Relaxed point defects in CuAlHgBeTe4 (I-4)

Each is one defect in a periodic cell, named by the atoms that it adds and removes. Nearby atoms may have rearranged, and its site needn't be the most stable one. Unless it was free, the lattice is the bulk crystal's, which may come from another functional.

One interstitial H atom (Al6Be6Cu6HHg6Te24, charge +1), loosely relaxed in r2SCAN:
49
Lattice="3.0508 -9.1523 -5.969 3.0508 9.1523 -5.969 9.1523 -3.0508 5.969" pbc="T T T"
Hg 6.153 -3.06 -8.939
Hg 5.844 3.257 -8.713
Te 4.42 -4.701 -7.441
Te 7.842 -1.393 -7.432
Te 4.385 1.338 -7.396
Al 6.183 -6.032 -6.02
Cu 3.087 -3.036 -5.987
Cu 9.183 -3.049 -5.969
Al 6.15 -0.012 -5.955
Al 12.217 -0.017 -5.967
Cu 9.178 3.032 -5.957
Cu 3.063 3.053 -5.962
Te 7.54 -4.386 -4.493
Te 13.625 -4.411 -4.5
Te 4.734 -1.713 -4.517
Te 10.833 -1.708 -4.509
Te 7.524 1.699 -4.501
Te 4.734 4.386 -4.514
Te 4.772 -7.685 -4.413
Be 6.161 -9.174 -2.964
Hg 9.201 -6.111 -2.98
Be 12.214 -3.062 -3.012
Be 6.127 -3.044 -3.006
Hg 3.11 0.035 -3.023
Hg 9.176 -0.008 -2.973
Be 6.132 3.05 -2.995
Hg 9.164 6.103 -2.957
Te 10.894 -10.531 -1.461
Te 7.484 -7.757 -1.459
Te 4.804 -4.45 -1.463
Te 10.881 -4.437 -1.472
Te 1.413 -1.695 -1.511
Te 7.462 -1.662 -1.466
Te 4.794 1.659 -1.463
Te 10.885 1.658 -1.472
Te 7.468 4.439 -1.458
Cu 12.211 6.031 -0.053
Al 3.096 -3.063 0.028
Al 9.174 -3.045 -0.015
Cu 6.14 0.002 0.001
Al 9.179 3.044 -0.014
H 1.537 0.272 0.261
Te 10.533 -7.392 1.418
Te 7.754 -4.726 1.446
Te 4.477 -1.333 1.461
Te 10.56 -1.345 1.461
Te 7.792 1.343 1.454
Be 9.106 -6.095 2.944
Be 9.182 0.003 2.97

One interstitial H atom (Al6Be6Cu6HHg6Te24, charge -1), loosely relaxed in r2SCAN:
49
Lattice="3.0508 -9.1523 -5.969 3.0508 9.1523 -5.969 9.1523 -3.0508 5.969" pbc="T T T"
Be 8.608 -0.729 -9.671
Hg 6.063 -3.137 -8.803
Te 7.827 -1.421 -7.425
Te 4.439 1.415 -7.431
Te 4.355 -4.753 -7.332
Al 6.136 0.014 -5.98
Cu 3.084 3.074 -5.966
Al 6.138 -6.117 -5.923
Cu 9.165 -3.069 -5.921
Cu 3.054 -3.02 -5.9
Al 5.888 6.464 -5.633
Te 4.652 -7.79 -4.558
Te 13.667 -4.373 -4.477
Te 4.768 -1.693 -4.492
Te 10.862 -1.69 -4.522
Te 7.522 1.728 -4.508
Te 4.71 4.392 -4.455
H 4.892 7.452 -4.528
Te 7.513 -4.414 -4.441
Be 12.247 -3.031 -2.993
Hg 3.103 0.011 -2.995
Hg 9.215 0.024 -3.007
Be 6.125 3.052 -2.98
Be 6.095 -3.07 -2.917
Hg 9.234 6.046 -2.92
Hg 9.119 -6.135 -2.787
Hg 3.217 -6.03 -2.828
Te 10.799 -10.439 -1.467
Te 7.521 -1.635 -1.472
Te 1.312 -1.547 -1.514
Te 4.792 1.675 -1.451
Te 10.897 1.699 -1.457
Te 7.385 -7.757 -1.422
Te 10.908 -4.409 -1.44
Te 7.474 4.444 -1.438
Te 4.679 -4.263 -1.307
Cu 12.124 -12.113 -0.078
Al 9.124 -9.014 0.017
Cu 6.104 -6.02 -0.028
Al 9.2 -3.017 0.015
Cu 6.267 0.103 -0.037
Al 9.214 3.097 0.03
Te 10.603 -7.453 1.541
Te 7.811 -4.741 1.45
Te 4.712 -1.273 1.474
Te 10.575 -1.305 1.48
Te 7.817 1.441 1.506
Be 9.2 -6.074 2.975
Be 9.156 0.021 2.989

One interstitial H atom (Al6Be6Cu6HHg6Te24, atomic moments summing to 0.6 μB), loosely relaxed in r2SCAN:
49
Lattice="3.0508 -9.1523 -5.969 3.0508 9.1523 -5.969 9.1523 -3.0508 5.969" pbc="T T T"
Hg 6.136 -3.049 -8.934
Be 9.155 0.013 -8.934
Hg 6.067 3.188 -8.826
Te 4.41 -4.703 -7.428
Te 7.826 -1.381 -7.413
Te 4.38 1.368 -7.405
Al 6.128 -6.065 -5.965
Cu 3.075 -3.036 -5.968
Al 6.104 0.006 -5.964
Cu 3.062 3.063 -5.96
Cu 9.164 -3.055 -5.948
Cu 9.166 3.045 -5.946
Te 7.512 -4.397 -4.473
Te 13.65 -4.382 -4.53
Te 4.735 -1.714 -4.501
Te 10.834 -1.709 -4.509
Te 7.501 1.706 -4.499
Te 4.734 4.397 -4.508
Te 4.682 -7.704 -4.415
Be 12.16 3 -3.068
Be 6.129 -3.027 -2.966
Be 12.233 -3.046 -3.004
Hg 3.086 0.012 -2.996
Hg 9.169 -0.002 -2.967
Be 6.118 3.054 -2.984
Hg 9.182 -6.111 -2.928
Te 1.392 -1.781 -1.577
Te 10.904 -10.556 -1.458
Te 10.893 -4.426 -1.469
Te 4.767 1.674 -1.45
Te 10.875 1.663 -1.469
Te 7.46 4.451 -1.458
Te 7.446 -7.768 -1.448
Te 4.839 -4.356 -1.376
Te 7.47 -1.641 -1.444
Cu 0.124 -0.083 -0.078
Al 9.171 -9.17 -0.011
Al 3.086 -3.037 0.027
Al 9.18 -3.045 -0.002
Cu 6.126 0.027 0.018
Al 9.177 3.062 -0.009
H 1.747 0.14 0.054
Te 10.522 -7.428 1.41
Te 7.763 -4.736 1.455
Te 4.431 -1.287 1.47
Te 10.56 -1.337 1.473
Te 7.788 1.362 1.47
Hg 6.095 -3.025 2.961
Be 9.168 -0.001 2.984
